Relaxed point defects in OCAl2 (Pna21)

Each is one defect in a periodic cell, named by the atoms that it adds and removes. Nearby atoms may have rearranged, and its site needn't be the most stable one. Unless it was free, the lattice is the bulk crystal's, which may come from another functional.

Al in place of one O atom (Al33C16O15, charge -3), loosely relaxed in r2SCAN:
64
Lattice="-5.603 -6.2586 5.0731 5.603 -6.2586 5.0731 -5.603 6.2586 5.0731" pbc="T T T"
O -0.53 -0.872 2.67
Al -0.394 -3.85 4.439
Al -3.27 0.734 4.407
Al -3.234 -2.335 4.471
Al -0.489 -0.841 4.557
O 0.482 -5.487 5.041
O -2.174 -3.836 5.037
C -5.036 -2.199 5.024
C -2.299 -0.773 5.048
O -5.178 0.78 5.046
O 3.101 -3.858 5.051
C 0.555 -2.333 5.059
O -2.451 2.333 5.072
C -5.036 3.734 5.051
Al -5.074 -5.348 5.216
Al -2.4 -6.948 6.942
Al 0.466 -5.429 6.949
Al -5.173 -2.414 6.923
Al 3.306 -7.007 6.964
Al -2.368 -4.033 6.971
Al 3.278 -3.96 6.982
Al 0.431 -2.399 6.955
Al -2.359 -0.758 6.95
Al -5.156 0.835 6.991
Al -2.434 2.311 6.959
Al -5.194 3.89 6.958
Al -5.185 -5.38 7.542
C -0.548 -3.943 7.542
O -0.563 -0.917 7.518
O -3.315 -8.593 7.565
O 2.378 -8.635 7.618
O -0.406 -6.994 7.571
C 2.265 -5.488 7.55
O -3.244 -2.389 7.551
O -6.022 -0.75 7.585
C -3.356 0.764 7.601
C -6.152 2.339 7.601
C -3.266 -5.483 7.82
C -6.239 -3.735 7.798
Al -8.603 0.747 9.273
Al -0.628 -9.841 9.366
Al -3.297 -8.537 9.502
Al -0.435 -7.023 9.483
Al -0.462 -3.935 9.454
Al -3.22 -2.366 9.48
Al -8.868 -2.279 9.513
Al -0.473 -1.021 9.526
Al -5.953 -0.881 9.498
Al -3.168 0.703 9.518
Al -6.101 -3.824 9.735
Al -3.279 -5.562 9.778
O -5.225 -5.497 9.818
C -2.199 -7.142 10.105
O -2.273 -3.89 10.125
C -4.954 -2.339 10.14
C -2.279 -0.885 10.128
C -7.744 -0.819 10.083
Al -2.313 -7.077 12.002
Al -2.325 -3.924 12.011
Al -5.103 -2.327 12.021
C -3.325 -5.493 12.341
C -6.228 -3.78 12.467
O -3.297 -8.604 12.669
Al -5.211 -5.419 12.916

Al in place of one O atom (Al33C16O15, charge +2, atomic moments summing to 0.4 μB), loosely relaxed in r2SCAN:
64
Lattice="-5.603 -6.2586 5.0731 5.603 -6.2586 5.0731 -5.603 6.2586 5.0731" pbc="T T T"
Al 0.42 -2.36 2.012
O -0.567 -0.782 2.638
Al -0.387 -3.821 4.424
Al -3.23 -2.287 4.47
Al -0.493 -0.836 4.529
Al -3.272 0.753 4.453
O -2.227 -3.839 5.012
C 0.586 -2.315 5.04
O 0.414 -5.458 5.074
O 3.195 -3.908 5.087
C -5.03 -2.395 5.074
C -2.286 -0.759 5.083
O -5.156 0.831 5.071
O -2.404 2.368 5.117
C -4.974 4.126 5.116
Al -4.115 -6.451 5.6
Al -2.409 -3.971 6.944
Al 3.196 -6.993 6.995
Al 0.429 -5.39 7.008
Al 3.177 -3.939 6.988
Al -5.171 -2.371 6.991
Al 0.415 -2.378 6.951
Al -2.412 -0.743 6.982
Al -5.184 0.842 6.999
Al -2.39 2.258 7.043
Al -2.218 -7.057 7.219
Al -5.471 -5.33 7.255
C -3.515 -5.555 7.449
O -3.248 -8.649 7.602
O 2.342 -8.614 7.611
O -0.379 -7.03 7.611
C 2.218 -5.455 7.606
C -0.607 -3.885 7.612
O -3.3 -2.383 7.596
O -6.093 -0.752 7.576
O -0.478 -0.78 7.58
C -3.407 0.763 7.628
C -6.208 2.356 7.565
C -6.299 -3.734 7.723
Al -8.405 0.916 9.113
Al -3.227 -8.597 9.514
Al -0.366 -7.094 9.536
Al -3.328 -5.519 9.499
Al -0.442 -3.781 9.532
Al -8.763 -2.328 9.462
Al -3.307 -2.3 9.5
Al -0.606 -0.769 9.468
Al -3.295 0.737 9.544
Al -0.429 -10.215 9.564
Al -6.117 -3.834 9.628
Al -6.03 -0.834 9.554
C -2.214 -7.037 9.916
O -2.368 -3.875 10.029
O -5.202 -5.476 10.107
C -2.339 -0.809 10.145
C -5.069 -2.35 10.182
C -7.852 -0.728 10.178
Al -2.325 -7.028 11.86
Al -2.368 -3.879 11.918
Al -5.17 -5.441 12.093
Al -5.124 -2.414 12.097
C -3.294 -5.472 12.374
O -3.293 -8.563 12.636
C -6.174 -3.933 12.685

Al in place of one O atom (Al33C16O15, charge +4, atomic moments summing to 0.4 μB), loosely relaxed in r2SCAN:
64
Lattice="-5.603 -6.2586 5.0731 5.603 -6.2586 5.0731 -5.603 6.2586 5.0731" pbc="T T T"
O -0.515 -0.845 2.61
Al 2.347 -5.477 4.495
Al -3.268 -2.25 4.522
Al -0.488 -0.818 4.531
Al -3.264 0.771 4.477
Al -0.455 -3.833 4.617
Al -3.465 -5.447 5.032
O 3.179 -3.854 5.107
O -2.38 -3.817 5.126
C -5.081 -2.31 5.112
C 0.603 -2.282 5.135
C -2.27 -0.743 5.115
O -5.191 0.793 5.112
O -2.361 2.411 5.091
C -5.048 3.884 5.119
O 0.483 -5.476 5.154
Al -2.305 -7.017 6.981
Al -2.431 -3.853 7.01
Al 3.149 -3.943 7.038
Al -5.208 -2.347 7.037
Al -2.407 -0.699 7.021
Al -5.076 0.826 6.995
Al -2.383 2.313 6.988
Al -5.253 3.798 7.043
Al 0.46 -8.663 7.105
Al 3.191 -6.99 7.061
Al -5.374 -5.456 7.141
Al 0.421 -5.431 7.067
Al 0.301 -2.456 7.051
C -3.468 -5.469 7.306
O -3.301 -8.607 7.526
O -0.468 -7.041 7.6
C 2.202 -5.469 7.648
C -0.664 -3.968 7.623
C -6.25 -3.853 7.631
O -0.513 -0.806 7.634
O 2.322 -8.613 7.672
O -3.299 -2.319 7.659
C -3.344 0.839 7.654
C -6.334 2.16 7.721
O -5.886 -0.71 7.78
Al -7.315 0.366 8.29
Al -3.339 -5.446 9.325
Al -3.265 -8.604 9.396
Al -0.482 -3.894 9.529
Al -8.845 -2.256 9.522
Al -0.524 -0.94 9.532
Al -0.598 -10 9.578
Al -0.471 -7.049 9.563
Al -6.102 -3.874 9.562
Al -3.23 -2.281 9.558
Al -5.829 -0.915 9.769
C -2.337 -6.993 9.899
C -7.74 -0.672 10.019
O -5.175 -5.479 10.117
O -2.383 -3.917 10.105
C -2.269 -0.75 10.207
C -4.973 -2.478 10.263
Al -3.171 -7.166 11.577
Al -2.533 -3.898 12.001
Al -5.29 -5.417 12.147
O -3.417 -8.634 12.683
C -3.446 -5.549 12.669
C -6.214 -3.889 12.742

Al in place of one O atom (Al33C16O15, charge -2, atomic moments summing to 0.3 μB), loosely relaxed in r2SCAN:
64
Lattice="-5.603 -6.2586 5.0731 5.603 -6.2586 5.0731 -5.603 6.2586 5.0731" pbc="T T T"
O -0.546 -0.834 2.694
Al -0.335 -3.841 4.37
Al -3.305 0.706 4.4
Al -3.195 -2.42 4.455
Al -0.514 -0.848 4.596
O -2.084 -3.887 4.874
C -5.095 -2.604 4.93
O 0.464 -5.476 5.041
O 3.101 -3.897 5.041
O -5.152 0.703 5.048
C -5.08 4.033 4.997
C 0.553 -2.33 5.088
C -2.357 -0.816 5.075
O -2.607 2.326 5.062
Al -4.744 -4.66 5.291
Al 0.511 -8.558 6.941
Al -2.531 2.301 6.901
Al -5.189 3.954 6.922
Al -2.397 -6.988 6.971
Al 3.263 -6.989 6.986
Al 0.393 -5.402 6.981
Al -2.525 -4.091 7.018
Al 3.245 -3.977 7.03
Al -5.113 -2.59 6.985
Al 0.389 -2.387 7.001
Al -2.354 -0.759 7.001
Al -5.142 0.796 6.974
Al -5.216 -5.434 7.416
O -0.492 -0.783 7.5
C -6.079 2.359 7.517
O -3.314 -8.616 7.566
O 2.385 -8.642 7.613
O -0.419 -7.023 7.6
C 2.198 -5.494 7.558
C -0.65 -3.919 7.567
O -3.255 -2.338 7.623
O -5.982 -0.812 7.568
C -3.36 0.757 7.63
C -3.348 -5.617 7.928
C -6.273 -3.842 7.905
Al -0.872 -10.134 9.115
Al -8.548 0.703 9.225
Al -3.308 -8.53 9.514
Al -0.395 -7.189 9.504
Al -0.466 -3.798 9.478
Al -8.875 -2.273 9.511
Al -3.149 -2.301 9.519
Al -5.937 -0.891 9.496
Al -3.264 0.688 9.551
Al -0.386 -0.479 9.708
Al -3.209 -5.615 9.862
Al -6.081 -3.819 9.859
C -2.134 -7.218 10.142
O -2.257 -3.864 10.141
C -4.899 -2.311 10.14
C -7.732 -0.836 10.091
O -5.231 -5.537 10.238
C -2.222 -0.789 10.16
Al -2.25 -7.142 12.014
Al -2.276 -3.914 12.011
C -3.247 -5.519 12.331
Al -5.192 -5.428 12.256
C -6.274 -3.785 12.266
O -3.292 -8.624 12.68

Al in place of one C atom (Al33C15O16, charge -1), loosely relaxed in r2SCAN:
64
Lattice="-5.603 -6.2586 5.0731 5.603 -6.2586 5.0731 -5.603 6.2586 5.0731" pbc="T T T"
Al 0.486 -2.318 1.922
O -0.684 -0.832 2.482
Al -0.388 -3.841 4.426
Al -3.225 -2.267 4.446
Al -0.429 -0.775 4.417
Al -3.249 0.735 4.413
O -5.271 -5.485 4.918
O -2.29 -3.869 4.941
O 3.217 -3.905 5.037
C -5.006 -2.373 5.039
C 0.584 -2.298 5.017
C -2.239 -0.771 5.036
O -5.148 0.783 5.045
O 0.455 -5.479 5.067
O -2.377 2.342 5.057
C -5.041 3.925 5.063
Al -2.193 -7.163 6.783
Al 3.166 -6.996 6.935
Al -5.422 -5.465 6.857
Al -2.339 -3.877 6.896
Al 0.458 -2.346 6.934
Al -2.362 -0.731 6.947
Al 0.408 -5.402 7.008
Al 3.155 -3.925 6.957
Al -5.103 -2.439 6.955
Al -5.125 0.836 6.984
Al -2.362 2.259 6.984
Al -7.841 -0.835 7.225
O -3.198 -8.718 7.553
O 2.355 -8.607 7.605
O -0.333 -7.081 7.564
C 2.207 -5.463 7.569
C -6.264 -3.865 7.56
C -0.549 -3.841 7.572
O -3.231 -2.283 7.574
O -5.909 -0.774 7.628
O -0.465 -0.771 7.611
C -3.34 0.766 7.57
C -6.07 2.358 7.606
Al -3.436 -5.632 7.945
Al -0.512 -10.074 9.509
Al -3.214 -8.453 9.489
Al -0.421 -7.104 9.55
Al -6.029 -3.91 9.486
Al -0.453 -3.854 9.52
Al -8.871 -2.355 9.509
Al -3.208 -2.374 9.516
Al -0.489 -0.875 9.514
Al -5.932 -0.849 9.505
Al -3.248 0.746 9.48
Al -8.893 0.779 9.509
C -7.801 -0.81 9.889
C -5.014 -2.4 10.118
C -2.284 -0.788 10.098
O -5.376 -5.471 10.344
Al -3.249 -5.523 10.332
O -2.213 -3.811 10.316
C -2.128 -7.138 10.364
Al -5.101 -2.419 12.039
Al -5.283 -5.397 12.182
Al -2.261 -3.87 12.177
C -3.367 -5.443 12.523
O -3.341 -8.63 12.692
C -6.197 -3.836 12.686

Al in place of one C atom (Al33C15O16, charge -2, atomic moments summing to 0.4 μB), loosely relaxed in r2SCAN:
64
Lattice="-5.603 -6.2586 5.0731 5.603 -6.2586 5.0731 -5.603 6.2586 5.0731" pbc="T T T"
Al 0.468 -2.356 1.979
O -0.67 -0.838 2.511
O 2.099 -2.654 2.778
Al -0.41 -3.841 4.434
Al -3.231 -2.27 4.44
Al -0.457 -0.785 4.441
Al -3.245 0.739 4.423
O -5.243 -5.477 4.922
O -2.313 -3.867 4.945
C -5.004 -2.382 5.031
C -2.262 -0.779 5.043
O -5.148 0.785 5.048
O -2.36 2.326 4.998
O 0.477 -5.465 5.064
O 3.222 -3.915 5.081
C 0.518 -2.295 5.098
C -5.026 3.925 5.099
Al -2.079 -7.243 6.457
Al -5.335 -5.45 6.882
Al -2.353 -3.925 6.931
Al -5.089 -2.427 6.937
Al 3.186 -6.978 6.951
Al 0.449 -5.394 7.032
Al 3.194 -3.919 6.984
Al 0.434 -2.358 6.99
Al -2.367 -0.73 6.951
Al -5.094 0.852 6.973
Al -2.407 2.426 7.011
Al -7.861 -0.787 7.332
C -3.301 0.798 7.546
O 2.357 -8.591 7.596
O -0.198 -7.039 7.617
C 2.246 -5.443 7.583
C -6.21 -3.869 7.563
C -0.557 -3.863 7.605
O -3.223 -2.309 7.597
O -5.788 -0.777 7.576
O -0.475 -0.761 7.632
C -6.137 2.315 7.609
Al -3.303 -5.852 7.903
Al -5.867 -0.812 9.419
Al -8.917 0.848 9.41
Al -0.521 -10.074 9.521
Al -0.434 -7.116 9.543
Al -6.066 -3.886 9.491
Al -0.449 -3.853 9.539
Al -8.849 -2.351 9.523
Al -3.214 -2.34 9.53
Al -0.471 -0.861 9.54
C -7.773 -0.718 9.55
Al -3.217 0.771 9.461
Al -3.273 -8.487 9.588
C -5.029 -2.377 10.124
C -2.275 -0.773 10.106
Al -3.253 -5.565 10.303
O -5.41 -5.454 10.294
O -2.237 -3.803 10.276
C -2.126 -7.172 10.428
Al -5.336 -5.376 12.135
Al -2.309 -3.862 12.133
Al -5.143 -2.396 12.057
C -3.438 -5.397 12.446
O -3.364 -8.661 12.703
C -6.218 -3.833 12.71

C in place of one O atom (Al80C41O39, charge -2), relaxed in r2SCAN:
160
Lattice="0 12.5172 0 5.603 6.2586 -10.1462 -11.2061 6.2586 -5.0731" pbc="T T T"
Al -5.147 13.398 -13.381
Al -2.386 11.806 -13.322
Al -2.378 14.792 -13.289
Al -5.166 16.384 -13.331
Al -2.355 18.035 -13.304
Al -5.175 19.615 -13.286
Al -2.375 21.081 -13.28
Al -5.177 22.647 -13.318
O -3.247 10.168 -12.672
O -6.075 11.707 -12.654
O -0.449 11.741 -12.669
C -0.572 14.871 -12.688
O -3.238 16.427 -12.677
O -6.043 18.011 -12.677
O -0.438 17.999 -12.671
C -3.37 19.555 -12.695
C -6.174 21.124 -12.683
C -0.57 21.128 -12.689
C -3.366 13.301 -12.623
C -6.171 14.903 -12.645
Al -0.448 8.645 -10.763
Al -6.029 11.691 -10.76
Al 2.331 13.245 -10.762
Al -0.471 14.894 -10.763
Al -6.021 17.927 -10.751
Al -3.255 19.516 -10.77
Al 2.395 19.501 -10.761
Al -6.051 21.172 -10.766
Al -3.235 10.233 -10.742
Al 2.361 10.208 -10.727
Al -0.448 11.68 -10.734
Al -3.252 13.251 -10.728
Al -6.04 14.923 -10.749
Al 2.334 16.447 -10.737
Al -3.226 16.475 -10.745
Al -0.427 17.934 -10.733
C 0.552 10.167 -10.15
C 3.328 17.933 -10.165
C -7.82 17.972 -10.179
C -2.233 18.005 -10.159
O -7.939 21.146 -10.15
O -2.359 8.61 -10.141
O 3.184 8.62 -10.136
C -5.032 10.169 -10.149
C -2.236 11.736 -10.115
C 3.349 11.743 -10.143
C -7.823 11.75 -10.138
O -5.159 13.297 -10.114
O 0.433 13.288 -10.127
O 3.224 14.842 -10.139
O -7.962 14.864 -10.123
O -2.348 14.872 -10.11
C -5.013 16.427 -10.124
C 0.537 16.395 -10.136
O 0.439 19.546 -10.141
O -5.154 19.552 -10.14
Al 3.277 5.512 -8.25
Al -7.938 18.025 -8.255
Al 0.448 7.093 -8.212
Al 3.262 8.542 -8.225
Al -7.949 8.561 -8.214
Al -2.367 8.55 -8.206
Al -5.145 10.134 -8.228
Al 0.453 10.126 -8.224
Al -7.952 11.784 -8.218
Al -2.342 11.776 -8.197
Al 3.25 11.775 -8.21
Al -5.173 13.357 -8.196
Al 0.434 13.352 -8.177
Al -7.979 14.815 -8.196
Al -2.357 14.81 -8.182
Al 3.231 14.799 -8.192
Al -5.143 16.388 -8.211
Al 0.456 16.372 -8.206
Al -2.346 18.036 -8.234
Al -5.169 19.614 -8.204
C -8.918 19.549 -7.703
C -3.365 7.029 -7.619
C 2.249 7.025 -7.621
C -6.151 8.624 -7.615
C -0.566 8.606 -7.619
O -8.833 10.172 -7.608
O -3.243 10.158 -7.594
O 2.341 10.156 -7.614
O -6.042 11.748 -7.595
O -0.442 11.739 -7.586
C -8.979 13.294 -7.609
C -3.371 13.294 -7.605
C 2.232 13.285 -7.582
C -6.174 14.877 -7.605
C -0.564 14.867 -7.573
O -8.852 16.421 -7.61
O -3.234 16.423 -7.592
O 2.36 16.412 -7.601
O -6.032 18.001 -7.604
O -0.446 18.003 -7.61
Al 2.391 3.976 -5.676
Al -0.426 5.431 -5.676
Al -8.933 6.97 -5.735
Al -3.259 6.995 -5.693
Al 2.369 6.995 -5.698
Al -0.447 8.65 -5.693
Al -6.077 8.656 -5.685
Al -8.832 10.225 -5.656
Al -3.238 10.223 -5.662
Al 2.375 10.204 -5.682
Al -6.031 11.687 -5.66
Al -8.872 13.262 -5.682
Al -3.251 13.257 -5.68
Al -6.063 14.914 -5.678
Al -8.857 16.495 -5.661
Al -3.224 16.479 -5.662
Al -6.034 17.935 -5.665
Al -0.421 11.691 -5.636
Al 2.341 13.25 -5.636
Al -0.435 14.9 -5.634
C 0.592 3.93 -5.102
C -2.229 5.488 -5.08
O -5.154 7.035 -5.069
O 0.449 7.038 -5.075
C -10.748 7.051 -5.145
O -7.914 8.649 -5.069
O -2.366 8.608 -5.073
C -10.636 10.238 -5.096
C -5.036 10.163 -5.078
C 0.575 10.154 -5.082
C -2.238 11.738 -5.081
C -7.829 11.759 -5.081
O -10.781 13.298 -5.072
O -5.153 13.297 -5.06
O -7.952 14.871 -5.064
O -2.368 14.871 -5.07
C -10.65 16.356 -5.088
C -5.024 16.42 -5.075
C -7.823 17.999 -5.095
O 0.443 13.288 -5.045
Al 0.465 3.903 -3.179
Al -2.351 5.512 -3.152
Al -5.155 10.123 -3.156
Al 0.439 10.135 -3.151
Al -5.159 3.875 -3.149
Al -5.182 7.088 -3.129
Al 0.43 7.1 -3.138
Al -2.383 8.545 -3.135
Al -2.331 11.768 -3.144
Al -5.161 13.352 -3.121
Al -2.37 14.823 -3.129
Al 0.428 13.355 -2.998
C -0.575 2.427 -2.61
C -0.583 8.608 -2.562
O -0.472 11.71 -2.583
O -3.264 3.91 -2.526
O -0.456 5.507 -2.542
C -3.379 7.023 -2.544
O -3.266 10.147 -2.537
C -3.356 13.29 -2.545
Al -0.367 2.385 -0.66
Al -0.453 5.445 -0.6
Al -0.47 8.635 -0.635
Al -0.419 11.708 -0.533
